Relaxed structures from a DFT study of an adlayer of Al(CH3) on Ru(10-15)

They can include metastable forms and reference structures, such as a clean host or a free molecule. Learned potentials proposed many of the starting structures, and made any amorphous part.

A slab (Al17C17H51Ru80), relaxed in rev-vdW-DF2 with the first 40 atoms held:
165
Lattice="12.5651 0 0 -1.1695 10.7792 0 0 0 25" pbc="T T F"
Ru 6.883 0.747 6
Ru 6.591 3.442 6
Ru 6.299 6.136 6
Ru 6.006 8.831 6
Ru 0.308 0.034 6.134
Ru 0.016 2.728 6.134
Ru -0.276 5.423 6.134
Ru -0.569 8.118 6.134
Ru 4.544 1.856 6.803
Ru 4.252 4.551 6.803
Ru 3.96 7.246 6.803
Ru 3.667 9.941 6.803
Ru 10.535 1.143 6.937
Ru 10.242 3.838 6.937
Ru 9.95 6.533 6.937
Ru 9.657 9.227 6.937
Ru 2.498 0.271 7.607
Ru 2.205 2.966 7.607
Ru 1.913 5.661 7.607
Ru 1.621 8.355 7.607
Ru 8.196 2.252 7.741
Ru 7.903 4.947 7.741
Ru 7.611 7.642 7.741
Ru 7.318 10.337 7.741
Ru 0.159 1.381 8.411
Ru -0.134 4.075 8.411
Ru -0.426 6.77 8.411
Ru -0.718 9.465 8.411
Ru 6.149 0.667 8.544
Ru 5.857 3.362 8.544
Ru 5.564 6.057 8.544
Ru 5.272 8.752 8.544
Ru 10.385 2.49 9.214
Ru 10.092 5.185 9.214
Ru 9.8 7.88 9.214
Ru 9.508 10.574 9.214
Ru 3.81 1.777 9.348
Ru 3.518 4.471 9.348
Ru 3.225 7.166 9.348
Ru 2.933 9.861 9.348
Ru 8.318 0.904 9.997
Ru 8.027 3.597 9.992
Ru 7.732 6.285 9.998
Ru 7.44 8.989 9.999
Ru 1.17 5.582 10.15
Ru 0.872 8.288 10.149
Ru 1.746 0.192 10.184
Ru 1.454 2.878 10.153
Ru 5.992 2.019 10.767
Ru 5.7 4.7 10.768
Ru 5.398 7.403 10.777
Ru 5.106 10.097 10.774
Ru 11.376 6.682 10.94
Ru 11.974 1.278 10.999
Ru 11.675 4.003 10.952
Ru 11.086 9.402 11.005
Ru 3.939 0.414 11.566
Ru 3.623 3.115 11.595
Ru 3.338 5.827 11.575
Ru 3.071 8.521 11.557
Ru 9.604 2.41 11.677
Ru 9.311 5.092 11.677
Ru 9.001 7.783 11.671
Ru 8.72 10.491 11.682
Ru 1.291 4.25 12.415
Ru 0.992 6.922 12.392
Ru 7.527 0.808 12.48
Ru 1.601 1.58 12.536
Ru 6.924 6.211 12.474
Ru 6.644 8.899 12.51
Ru 0.711 9.6 12.53
Ru 7.282 3.517 12.568
Ru 11.831 2.709 13.226
Ru 11.229 7.964 13.228
Ru 5.259 1.908 13.298
Ru 4.952 4.643 13.303
Ru 11.534 5.34 13.26
Ru 4.701 7.32 13.378
Ru 4.439 10.02 13.37
Ru 10.924 10.742 13.432
Al 9.88 1.108 13.803
Al 9.2 6.423 13.832
Al 9.07 9.128 13.801
Al 9.544 3.768 13.924
Al 2.505 8.476 14.035
Al 3.286 0.371 14.079
Al 2.623 5.803 14.108
Al 3.071 3.098 14.229
Al 0.58 1.609 14.997
Al 6.303 3.335 14.988
Al -0.242 9.33 14.959
H 8.164 1.719 15.247
H 7.55 8.621 15.204
H 7.225 6.825 15.344
H 6.899 10.761 15.292
H 7.683 5.099 15.4
Al 5.262 5.925 15.425
Al 11.378 6.743 15.418
Al 5.415 0.654 15.531
C 8.741 0.821 15.511
Al 11.648 3.957 15.469
C 8.063 6.117 15.475
Al 4.827 8.686 15.614
C 8.464 8.951 15.74
H 1.072 4.998 15.778
H 0.958 6.781 15.771
H 8.638 3.377 15.9
C 1.647 5.92 15.852
Al 9.661 10.637 15.875
H 2.248 0.367 16.073
C 9.689 3.596 16.109
C 3.337 0.461 16.164
C 3.169 3.472 16.211
H 8.949 8.079 16.165
H 2.074 8.452 16.232
H 3.312 4.541 16.357
H 8.458 6.253 16.488
H 8.872 0.902 16.6
H 4.102 3.007 16.555
C 3.101 8.371 16.627
H 7.987 9.469 16.568
H 10.015 2.705 16.667
H 3.426 1.365 16.765
H 9.63 4.435 16.81
H 2.43 10.392 16.785
H 2.369 3.183 16.892
C 6.802 3.382 16.948
H 2.084 5.939 16.855
C 0.013 9.036 16.949
C 0.608 1.442 16.998
H 3.174 7.347 16.987
H 7.45 2.554 17.245
H 0.39 8.046 17.228
H 0.635 0.403 17.322
H 7.282 4.312 17.264
C 10.688 6.829 17.327
C 5.996 8.701 17.285
H 12.259 1.87 17.413
C -0.289 4.204 17.387
C 5.17 5.826 17.433
H 6.768 7.929 17.365
H -0.966 9.138 17.433
H 0.687 9.754 17.422
C 5.83 0.645 17.503
H 1.44 1.937 17.505
H 5.88 3.284 17.529
H 10.064 7.715 17.511
H 3.106 9.01 17.524
H 6.461 9.676 17.465
H 0.711 3.814 17.587
H 10.102 5.95 17.622
H -0.255 5.255 17.672
H 6.878 0.757 17.797
H 4.769 4.865 17.768
C 10.719 0.035 17.878
H 6.173 5.938 17.864
H 4.55 6.608 17.878
H 4.293 10.493 17.949
H 5.259 1.46 17.969
H 11.513 6.898 18.045
H 11.571 3.701 18.07
H 5.291 8.543 18.114
H 10.559 1.08 18.186
H 8.673 10.242 18.227
H 10.417 10.458 18.448

A slab (Al17C17H51Ru80), relaxed in rev-vdW-DF2 with the first 40 atoms held:
165
Lattice="12.5651 0 0 -1.1695 10.7792 0 0 0 25" pbc="T T F"
Ru 6.883 0.747 6
Ru 6.591 3.442 6
Ru 6.299 6.136 6
Ru 6.006 8.831 6
Ru 0.308 0.034 6.134
Ru 0.016 2.728 6.134
Ru -0.276 5.423 6.134
Ru -0.569 8.118 6.134
Ru 4.544 1.856 6.803
Ru 4.252 4.551 6.803
Ru 3.96 7.246 6.803
Ru 3.667 9.941 6.803
Ru 10.535 1.143 6.937
Ru 10.242 3.838 6.937
Ru 9.95 6.533 6.937
Ru 9.657 9.227 6.937
Ru 2.498 0.271 7.607
Ru 2.205 2.966 7.607
Ru 1.913 5.661 7.607
Ru 1.621 8.355 7.607
Ru 8.196 2.252 7.741
Ru 7.903 4.947 7.741
Ru 7.611 7.642 7.741
Ru 7.318 10.337 7.741
Ru 0.159 1.381 8.411
Ru -0.134 4.075 8.411
Ru -0.426 6.77 8.411
Ru -0.718 9.465 8.411
Ru 6.149 0.667 8.544
Ru 5.857 3.362 8.544
Ru 5.564 6.057 8.544
Ru 5.272 8.752 8.544
Ru 10.385 2.49 9.214
Ru 10.092 5.185 9.214
Ru 9.8 7.88 9.214
Ru 9.508 10.574 9.214
Ru 3.81 1.777 9.348
Ru 3.518 4.471 9.348
Ru 3.225 7.166 9.348
Ru 2.933 9.861 9.348
Ru 8.317 0.901 9.996
Ru 8.023 3.599 9.99
Ru 7.731 6.29 10
Ru 7.442 8.988 9.986
Ru 1.455 2.876 10.15
Ru 1.164 5.582 10.148
Ru 0.866 8.287 10.149
Ru 1.74 0.188 10.174
Ru 5.991 2.019 10.765
Ru 5.699 4.703 10.766
Ru 5.406 7.409 10.765
Ru 5.115 10.092 10.761
Ru 11.379 6.68 10.94
Ru 11.976 1.279 10.993
Ru 11.675 3.999 10.954
Ru 11.095 9.403 11.012
Ru 3.923 0.423 11.554
Ru 3.623 3.115 11.59
Ru 3.327 5.816 11.56
Ru 3.036 8.514 11.598
Ru 9.604 2.416 11.665
Ru 9.311 5.094 11.674
Ru 9.013 7.79 11.677
Ru 8.731 10.484 11.676
Ru 1.287 4.238 12.411
Ru 0.985 6.935 12.397
Ru 7.532 0.818 12.472
Ru 1.597 1.567 12.537
Ru 6.94 6.204 12.472
Ru 7.275 3.519 12.572
Ru 6.703 8.903 12.56
Ru 0.727 9.584 12.557
Ru 11.83 2.7 13.229
Ru 11.21 7.968 13.239
Ru 5.261 1.909 13.293
Ru 4.951 4.649 13.298
Ru 11.54 5.337 13.258
Ru 4.668 7.301 13.295
Ru 4.401 10.041 13.289
Ru 10.898 10.734 13.405
Al 9.864 1.117 13.764
Al 9.218 6.416 13.828
Al 9.542 3.768 13.918
Al 8.962 9.135 13.922
Al 3.291 0.369 14.086
Al 2.582 5.768 14.079
Al 3.071 3.09 14.221
Al 2.561 8.488 14.274
H 7.983 1.42 14.958
Al 0.612 1.585 14.983
Al 6.263 3.35 15.007
Al 5.778 8.816 14.971
Al -0.259 9.33 14.968
H 7.679 5.14 15.394
Al 5.184 5.995 15.397
Al 11.414 6.702 15.434
H 7.279 6.866 15.406
Al 5.451 0.564 15.509
C 8.756 0.841 15.507
Al 11.65 3.928 15.459
C 8.105 6.14 15.496
H 7.148 10.626 15.617
H 0.966 6.795 15.731
H 8.858 7.941 15.723
H 1.058 4.999 15.827
C 1.635 5.921 15.84
Al 10.838 0.093 15.889
H 8.623 3.277 15.886
C 9.056 8.964 16.045
H 2.331 0.318 16.056
C 9.652 3.603 16.073
C 3.414 0.436 16.203
C 3.165 3.473 16.2
H 3.297 4.543 16.34
C 2.915 8.347 16.256
H 3.41 7.389 16.386
H 8.803 1.301 16.495
H 8.519 6.225 16.509
H 10.061 8.843 16.476
H 3.677 9.099 16.477
H 4.099 3.015 16.551
H 10.058 2.774 16.668
H 9.535 4.465 16.733
H 3.469 1.371 16.757
H 2.111 5.997 16.824
H 2.365 3.184 16.881
C 6.2 8.705 16.941
H 8.357 9.124 16.864
H 2.474 10.401 16.885
C 0.694 1.389 16.988
C 6.74 3.42 16.967
H 2.152 8.409 17.032
C -0.048 9.034 16.97
H 6.877 7.887 17.207
H 0.308 8.029 17.213
H 0.651 0.351 17.308
H 7.389 2.598 17.28
H 7.216 4.357 17.272
H 6.617 9.636 17.337
H -0.166 1.877 17.436
C -0.25 4.132 17.371
C 5.086 5.923 17.407
C 10.764 6.657 17.375
H 0.676 9.724 17.411
C 5.936 0.561 17.463
H 1.581 1.814 17.466
H 5.815 3.324 17.546
H 0.733 3.692 17.542
H 5.267 8.533 17.485
H -0.988 9.164 17.524
H 10.023 7.428 17.609
H 6.99 0.682 17.735
H -0.153 5.173 17.669
H 10.318 5.697 17.657
H 4.692 4.963 17.755
H 4.446 6.709 17.826
C 10.609 0.429 17.858
H 5.371 1.37 17.948
H 6.083 6.05 17.85
H 4.412 10.403 17.914
H 9.626 0.009 18.135
H 11.604 3.656 18.068
H 11.596 6.809 18.074
H 10.609 1.479 18.184
H 10.198 10.689 18.464

A slab (Al17C17H51Ru80), relaxed in rev-vdW-DF2 with the first 40 atoms held:
165
Lattice="12.5651 0 0 -1.1695 10.7792 0 0 0 25" pbc="T T F"
Ru 6.883 0.747 6
Ru 6.591 3.442 6
Ru 6.299 6.136 6
Ru 6.006 8.831 6
Ru 0.308 0.034 6.134
Ru 0.016 2.728 6.134
Ru -0.276 5.423 6.134
Ru -0.569 8.118 6.134
Ru 4.544 1.856 6.803
Ru 4.252 4.551 6.803
Ru 3.96 7.246 6.803
Ru 3.667 9.941 6.803
Ru 10.535 1.143 6.937
Ru 10.242 3.838 6.937
Ru 9.95 6.533 6.937
Ru 9.657 9.227 6.937
Ru 2.498 0.271 7.607
Ru 2.205 2.966 7.607
Ru 1.913 5.661 7.607
Ru 1.621 8.355 7.607
Ru 8.196 2.252 7.741
Ru 7.903 4.947 7.741
Ru 7.611 7.642 7.741
Ru 7.318 10.337 7.741
Ru 0.159 1.381 8.411
Ru -0.134 4.075 8.411
Ru -0.426 6.77 8.411
Ru -0.718 9.465 8.411
Ru 6.149 0.667 8.544
Ru 5.857 3.362 8.544
Ru 5.564 6.057 8.544
Ru 5.272 8.752 8.544
Ru 10.385 2.49 9.214
Ru 10.092 5.185 9.214
Ru 9.8 7.88 9.214
Ru 9.508 10.574 9.214
Ru 3.81 1.777 9.348
Ru 3.518 4.471 9.348
Ru 3.225 7.166 9.348
Ru 2.933 9.861 9.348
Ru 8.317 0.901 9.996
Ru 8.023 3.599 9.99
Ru 7.731 6.29 10
Ru 7.442 8.988 9.986
Ru 1.455 2.877 10.15
Ru 1.164 5.583 10.148
Ru 0.866 8.288 10.149
Ru 1.74 0.188 10.174
Ru 5.991 2.02 10.765
Ru 5.7 4.703 10.766
Ru 5.406 7.409 10.765
Ru 5.115 10.093 10.761
Ru 11.379 6.681 10.94
Ru 11.976 1.279 10.993
Ru 11.675 3.999 10.954
Ru 11.095 9.403 11.012
Ru 3.923 0.423 11.554
Ru 3.623 3.115 11.59
Ru 3.327 5.816 11.56
Ru 3.035 8.514 11.599
Ru 9.604 2.416 11.665
Ru 9.311 5.095 11.674
Ru 9.013 7.791 11.677
Ru 8.731 10.485 11.676
Ru 1.287 4.238 12.411
Ru 0.985 6.935 12.397
Ru 7.533 0.818 12.472
Ru 1.597 1.568 12.537
Ru 6.941 6.204 12.473
Ru 7.276 3.52 12.572
Ru 6.703 8.903 12.56
Ru 0.727 9.584 12.557
Ru 11.83 2.7 13.229
Ru 11.21 7.969 13.239
Ru 5.26 1.91 13.293
Ru 4.95 4.649 13.298
Ru 11.539 5.337 13.257
Ru 4.668 7.301 13.295
Ru 4.401 10.042 13.289
Ru 10.898 10.734 13.405
Al 9.864 1.118 13.764
Al 9.218 6.417 13.828
Al 9.541 3.768 13.918
Al 8.961 9.136 13.922
Al 3.291 0.37 14.086
Al 2.581 5.77 14.079
Al 3.069 3.092 14.22
Al 2.562 8.489 14.275
H 7.985 1.428 14.96
Al 0.612 1.584 14.983
Al 6.263 3.351 15.007
Al 5.777 8.816 14.971
Al -0.259 9.33 14.969
H 7.677 5.143 15.396
Al 5.184 5.996 15.397
Al 11.417 6.7 15.433
H 7.279 6.869 15.406
Al 5.452 0.566 15.508
C 8.757 0.843 15.506
Al 11.65 3.927 15.459
C 8.104 6.143 15.497
H 7.145 10.629 15.611
H 0.967 6.81 15.723
H 8.858 7.944 15.72
H 1.048 5.012 15.823
C 1.63 5.932 15.837
Al 10.84 0.094 15.889
H 8.621 3.28 15.886
C 9.056 8.966 16.045
H 2.332 0.318 16.057
C 9.65 3.605 16.073
C 3.415 0.442 16.202
C 3.16 3.481 16.198
H 3.292 4.552 16.337
C 2.917 8.352 16.258
H 3.412 7.393 16.39
H 8.805 1.299 16.497
H 8.518 6.229 16.509
H 10.06 8.844 16.478
H 3.678 9.104 16.477
H 4.093 3.024 16.55
H 10.054 2.776 16.67
H 9.534 4.468 16.731
H 3.468 1.378 16.753
H 2.101 6.006 16.824
H 2.36 3.193 16.879
C 6.199 8.707 16.941
H 8.356 9.123 16.863
H 2.478 10.409 16.887
C 0.696 1.391 16.988
C 6.739 3.422 16.967
H 2.153 8.416 17.034
C -0.047 9.036 16.97
H 6.875 7.889 17.207
H 0.31 8.032 17.215
H 0.655 0.354 17.31
H 7.388 2.601 17.281
H 7.214 4.359 17.273
H 6.618 9.639 17.335
H -0.164 1.879 17.436
C -0.25 4.133 17.37
C 5.086 5.925 17.407
C 10.765 6.657 17.374
H 0.676 9.727 17.411
C 5.937 0.564 17.463
H 1.582 1.818 17.464
H 5.813 3.326 17.546
H 0.733 3.693 17.541
H 5.267 8.537 17.486
H -0.986 9.166 17.526
H 10.025 7.43 17.607
H 6.991 0.685 17.735
H -0.153 5.174 17.669
H 10.318 5.699 17.657
H 4.692 4.965 17.755
H 4.447 6.711 17.826
C 10.611 0.432 17.857
H 5.372 1.373 17.946
H 6.084 6.051 17.85
H 4.413 10.406 17.914
H 9.63 0.01 18.135
H 11.604 3.657 18.067
H 11.597 6.811 18.072
H 10.61 1.482 18.183
H 10.202 10.694 18.462

A slab (Al17C17H51Ru80), relaxed in rev-vdW-DF2 with the first 40 atoms held:
165
Lattice="12.5651 0 0 -1.1695 10.7792 0 0 0 25" pbc="T T F"
Ru 6.883 0.747 6
Ru 6.591 3.442 6
Ru 6.299 6.136 6
Ru 6.006 8.831 6
Ru 0.308 0.034 6.134
Ru 0.016 2.728 6.134
Ru -0.276 5.423 6.134
Ru -0.569 8.118 6.134
Ru 4.544 1.856 6.803
Ru 4.252 4.551 6.803
Ru 3.96 7.246 6.803
Ru 3.667 9.941 6.803
Ru 10.535 1.143 6.937
Ru 10.242 3.838 6.937
Ru 9.95 6.533 6.937
Ru 9.657 9.227 6.937
Ru 2.498 0.271 7.607
Ru 2.205 2.966 7.607
Ru 1.913 5.661 7.607
Ru 1.621 8.355 7.607
Ru 8.196 2.252 7.741
Ru 7.903 4.947 7.741
Ru 7.611 7.642 7.741
Ru 7.318 10.337 7.741
Ru 0.159 1.381 8.411
Ru -0.134 4.075 8.411
Ru -0.426 6.77 8.411
Ru -0.718 9.465 8.411
Ru 6.149 0.667 8.544
Ru 5.857 3.362 8.544
Ru 5.564 6.057 8.544
Ru 5.272 8.752 8.544
Ru 10.385 2.49 9.214
Ru 10.092 5.185 9.214
Ru 9.8 7.88 9.214
Ru 9.508 10.574 9.214
Ru 3.81 1.777 9.348
Ru 3.518 4.471 9.348
Ru 3.225 7.166 9.348
Ru 2.933 9.861 9.348
Ru 8.317 0.9 9.996
Ru 8.023 3.599 9.99
Ru 7.731 6.29 10
Ru 7.442 8.988 9.986
Ru 1.455 2.876 10.15
Ru 1.164 5.582 10.148
Ru 0.866 8.287 10.149
Ru 1.74 0.188 10.174
Ru 5.991 2.019 10.765
Ru 5.699 4.703 10.766
Ru 5.406 7.409 10.765
Ru 5.115 10.092 10.761
Ru 11.379 6.68 10.94
Ru 11.976 1.279 10.993
Ru 11.675 3.999 10.954
Ru 11.095 9.402 11.012
Ru 3.922 0.422 11.554
Ru 3.623 3.115 11.59
Ru 3.327 5.816 11.56
Ru 3.035 8.514 11.599
Ru 9.604 2.416 11.665
Ru 9.311 5.094 11.674
Ru 9.013 7.791 11.677
Ru 8.731 10.484 11.676
Ru 1.287 4.238 12.411
Ru 0.985 6.935 12.397
Ru 7.532 0.818 12.472
Ru 1.597 1.567 12.537
Ru 6.94 6.203 12.472
Ru 7.275 3.519 12.572
Ru 6.702 8.903 12.561
Ru 0.726 9.584 12.557
Ru 11.83 2.7 13.229
Ru 11.209 7.968 13.239
Ru 5.26 1.909 13.293
Ru 4.95 4.648 13.298
Ru 11.539 5.337 13.258
Ru 4.668 7.3 13.295
Ru 4.401 10.041 13.289
Ru 10.897 10.734 13.405
Al 9.863 1.118 13.764
Al 9.217 6.417 13.827
Al 9.541 3.768 13.918
Al 8.962 9.135 13.921
Al 3.29 0.369 14.086
Al 2.581 5.768 14.079
Al 3.07 3.09 14.22
Al 2.561 8.487 14.274
H 7.985 1.429 14.962
Al 0.612 1.584 14.983
Al 6.262 3.35 15.007
Al 5.776 8.815 14.972
Al -0.26 9.328 14.968
H 7.677 5.14 15.393
Al 5.184 5.994 15.397
Al 11.41 6.701 15.434
H 7.276 6.866 15.404
Al 5.45 0.565 15.508
C 8.756 0.842 15.507
Al 11.65 3.928 15.46
C 8.102 6.14 15.495
H 7.143 10.628 15.609
H 0.966 6.798 15.729
H 8.851 7.942 15.724
H 1.055 5 15.824
C 1.633 5.922 15.839
Al 10.84 0.093 15.888
H 8.622 3.276 15.884
C 9.051 8.965 16.044
H 2.33 0.314 16.056
C 9.65 3.603 16.072
C 3.412 0.436 16.202
C 3.164 3.474 16.2
H 3.3 4.545 16.338
C 2.913 8.347 16.257
H 3.408 7.388 16.389
H 8.805 1.295 16.498
H 8.514 6.226 16.509
H 10.053 8.842 16.481
H 3.674 9.098 16.478
H 4.096 3.014 16.551
H 10.055 2.774 16.669
H 9.532 4.465 16.731
H 3.465 1.371 16.756
H 2.106 5.995 16.825
H 2.364 3.189 16.881
C 6.196 8.705 16.942
H 8.348 9.129 16.858
H 2.475 10.402 16.884
C 0.694 1.391 16.988
C 6.74 3.42 16.967
H 2.149 8.409 17.032
C -0.051 9.033 16.97
H 6.873 7.888 17.209
H 0.306 8.029 17.214
H 0.652 0.353 17.31
H 7.39 2.598 17.28
H 7.216 4.357 17.272
H 6.612 9.637 17.337
H -0.165 1.88 17.435
C -0.252 4.134 17.372
C 5.087 5.922 17.408
C 10.758 6.656 17.375
H 0.672 9.724 17.413
C 5.934 0.563 17.463
H 1.58 1.817 17.465
H 5.815 3.324 17.547
H 0.73 3.694 17.545
H 5.263 8.533 17.486
H -0.991 9.162 17.524
H 10.016 7.426 17.607
H 6.988 0.683 17.736
H -0.154 5.176 17.668
H 10.314 5.696 17.657
H 4.694 4.962 17.755
H 4.446 6.707 17.827
C 10.611 0.429 17.858
H 5.369 1.372 17.946
H 6.083 6.05 17.85
H 4.41 10.405 17.914
H 9.629 0.007 18.136
H 11.601 3.66 18.068
H 11.589 6.811 18.074
H 10.61 1.479 18.184
H 10.201 10.69 18.462

A slab (Al19C19H57Ru80), relaxed in rev-vdW-DF2 with the first 40 atoms held:
175
Lattice="12.5651 0 0 -1.1695 10.7792 0 0 0 25" pbc="T T F"
Ru 6.883 0.747 6
Ru 6.591 3.442 6
Ru 6.299 6.136 6
Ru 6.006 8.831 6
Ru 0.308 0.034 6.134
Ru 0.016 2.728 6.134
Ru -0.276 5.423 6.134
Ru -0.569 8.118 6.134
Ru 4.544 1.856 6.803
Ru 4.252 4.551 6.803
Ru 3.96 7.246 6.803
Ru 3.667 9.941 6.803
Ru 10.535 1.143 6.937
Ru 10.242 3.838 6.937
Ru 9.95 6.533 6.937
Ru 9.657 9.227 6.937
Ru 2.498 0.271 7.607
Ru 2.205 2.966 7.607
Ru 1.913 5.661 7.607
Ru 1.621 8.355 7.607
Ru 8.196 2.252 7.741
Ru 7.903 4.947 7.741
Ru 7.611 7.642 7.741
Ru 7.318 10.337 7.741
Ru 0.159 1.381 8.411
Ru -0.134 4.075 8.411
Ru -0.426 6.77 8.411
Ru -0.718 9.465 8.411
Ru 6.149 0.667 8.544
Ru 5.857 3.362 8.544
Ru 5.564 6.057 8.544
Ru 5.272 8.752 8.544
Ru 10.385 2.49 9.214
Ru 10.092 5.185 9.214
Ru 9.8 7.88 9.214
Ru 9.508 10.574 9.214
Ru 3.81 1.777 9.348
Ru 3.518 4.471 9.348
Ru 3.225 7.166 9.348
Ru 2.933 9.861 9.348
Ru 8.298 0.904 10.002
Ru 8.039 3.599 9.981
Ru 7.718 6.291 10.005
Ru 7.446 8.983 9.99
Ru 1.754 0.187 10.146
Ru 1.466 2.885 10.126
Ru 1.167 5.59 10.14
Ru 0.882 8.275 10.171
Ru 5.994 2.013 10.774
Ru 5.709 4.715 10.78
Ru 5.408 7.4 10.79
Ru 5.111 10.099 10.786
Ru 11.953 1.31 10.971
Ru 11.665 3.97 10.962
Ru 11.385 6.688 10.964
Ru 11.088 9.386 10.959
Ru 3.951 0.438 11.535
Ru 3.368 5.813 11.537
Ru 3.036 8.511 11.62
Ru 8.725 10.507 11.641
Ru 9.616 2.389 11.66
Ru 3.615 3.117 11.668
Ru 9.316 5.128 11.672
Ru 9.025 7.762 11.672
Ru 1.555 1.546 12.396
Ru 1.292 4.225 12.365
Ru 0.702 9.611 12.443
Ru 7.543 0.822 12.539
Ru 7.299 3.518 12.54
Ru 6.971 6.21 12.534
Ru 0.982 6.94 12.487
Ru 6.675 8.908 12.563
Ru 11.528 5.343 13.213
Ru 11.233 8.044 13.249
Ru 10.902 10.706 13.229
Ru 5.299 1.959 13.321
Ru 5.017 4.611 13.324
Ru 4.663 7.328 13.347
Ru 4.371 10.028 13.349
Ru 11.814 2.636 13.437
Al 9.513 3.787 13.787
Al 8.893 9.122 13.775
Al 3.295 0.496 13.906
Al 9.804 1.028 13.859
Al 2.747 5.618 13.913
Al 9.318 6.46 14.032
Al 2.38 8.428 14.271
Al 0.901 1.281 14.829
Al 0.629 4.196 14.799
Al 6.56 3.423 14.982
Al 5.895 8.831 14.994
Al -0.449 6.751 15.161
Al 11.269 9.452 15.3
Al 5.112 5.996 15.384
H 8.524 0.454 15.523
Al 5.547 0.653 15.464
Al 10.98 2.356 15.751
C 9.371 0.976 16.014
C 8.721 6.416 15.956
H 7.672 6.124 16.108
H 2.741 3.865 16.258
C 2.124 8.443 16.258
C 1.796 4.404 16.427
H 8.861 7.405 16.424
H 9.339 5.706 16.529
H 9.89 0.214 16.617
C 1.8 1.153 16.631
H 2.675 1.822 16.631
H 2.939 9.088 16.629
H 8.858 1.676 16.691
H 2.047 5.448 16.674
H 2.261 7.464 16.741
H 1.189 8.864 16.656
H 2.141 0.128 16.836
C 7.233 3.497 16.867
H 8.279 3.832 16.917
C 6.408 8.886 16.946
C -0.536 6.518 17.136
H 7.001 8.004 17.224
H 6.982 9.799 17.157
H 1.33 3.989 17.335
C 10.98 9.62 17.251
H 7.158 2.519 17.365
H 11.966 5.447 17.374
C 4.918 6.048 17.35
H 1.151 1.454 17.47
H 6.642 4.199 17.469
H 11.112 6.989 17.518
H 5.469 8.89 17.524
H 10.096 9.028 17.538
H 10.791 10.663 17.543
H 4.252 6.88 17.629
C 11.142 2.826 17.671
H 4.461 5.118 17.715
H 0.313 6.935 17.694
H 12.114 3.26 17.937
H 10.342 3.557 17.888
H 5.863 6.189 17.894
H -0.748 9.258 17.866
Al 4.756 0.83 18.061
H 10.965 1.923 18.279
H 3.782 3.247 18.272
H 6.846 0.389 18.437
C 4.403 2.586 18.893
H 3.284 9.089 18.878
H 1.783 10.022 18.969
H 5.321 3.136 19.148
C 2.876 10.083 19.104
H 9.644 5.769 19.176
C 7.233 0.418 19.484
H 7.952 1.251 19.505
H 9.176 8.27 19.644
H 9.373 10.044 19.58
H 8.54 4.468 19.692
H 0.386 5.492 19.747
H 3.848 2.409 19.831
Al 6.842 9.393 19.83
C 9.437 5.042 19.978
C 8.786 9.228 20.024
H 1.006 3.857 20.094
H 4.721 7.854 20.072
H 6.415 0.663 20.179
H 3.056 10.287 20.173
Al 10.986 3.889 20.394
C 0.255 4.609 20.392
H 6.226 6.95 20.364
C 5.729 7.924 20.503
H 9.727 1.665 20.945
H 9.16 5.633 20.87
H 11.487 1.407 21.002
H 9.005 9.239 21.108
C 10.685 2.129 21.226
H 0.529 4.92 21.416
H 5.598 8.056 21.592
H 10.669 2.241 22.325
